SrMg3PbN4 (Cm)

SrMg3PbN4 was built from SrMg3SnN4 (Cm; itself a constructed crystal) by replacing Sn by Pb.

How was it computed?
We optimised the atoms and lattice with plane-wave r2SCAN in VASP, keeping the symmetry. We then ran the hybrid HSE06 (VASP) on the result. For comparison we relaxed it with PBEsol (VASP).

Computing times, on virtual CPUs of a shared AMD EPYC server
Method | k-points | One run
r2SCAN (VASP) | 7×7×7 | 4.1 min on 2 CPUs
PBEsol (VASP) | 7×7×7 | 4.6 min on 1 CPU
MS-PBEl (VASP) | 7×7×7 | 2.9 min on 4 CPUs
LAK (VASP) | 7×7×7 | 2.8 min on 4 CPUs
HSE06 (VASP) | 4×4×4 | 6.6 min on 16 CPUs
HSE12 (VASP) | 4×4×4 | 6.9 min on 16 CPUs
One run is the wall time to compute the 9-atom cell from scratch, at fixed geometry with those k-points, plus any analysis of its bands, orbitals and charges, which differs between methods.

Spin-orbit coupling is left out of the properties listed below, though the crystal holds Pb.

Where are the atoms?
data_SrMg3PbN4
_symmetry_space_group_name_H-M 'Cm'
_symmetry_Int_Tables_number 8
_cell_length_a 12.144
_cell_length_b 3.498
_cell_length_c 8.603
_cell_angle_alpha 90
_cell_angle_beta 133.86
_cell_angle_gamma 90
loop_
_atom_site_label
_atom_site_fract_x
_atom_site_fract_y
_atom_site_fract_z
N1 0.7526 0 0.3204
N2 0.6098 0 0.8293
N3 0.4126 0 0.147
N4 0.2458 0 0.6327
Mg1 0.8278 0 0.1638
Mg2 0.6318 0 0.4444
Mg3 0.2029 0 0.8236
Sr1 0.0033 0 0.0018
Pb1 0.3749 0 0.5397

What does the calculation predict?
Band gap (eV): r2SCAN gives 0.71, HSE06 gives 1.36, PBEsol gives 0.37
Formation energy (eV/atom): r2SCAN gives −0.575, PBEsol gives −0.481
Volume per atom (Å³): r2SCAN gives 14.64, PBEsol gives 14.57
Bulk modulus (GPa): r2SCAN gives 97, PBEsol gives 91

In r2SCAN the gap is nearly direct; the valence edge is mainly N p. MS-PBEl in the program VASP disagrees on the formation energy, giving −0.319 eV/atom.

What is known of its stability?
At 0 K, PBEsol finds no imaginary vibration at the zone centre, though the machine-learned potential PET-OMat-S finds almost no stiffness against one strain.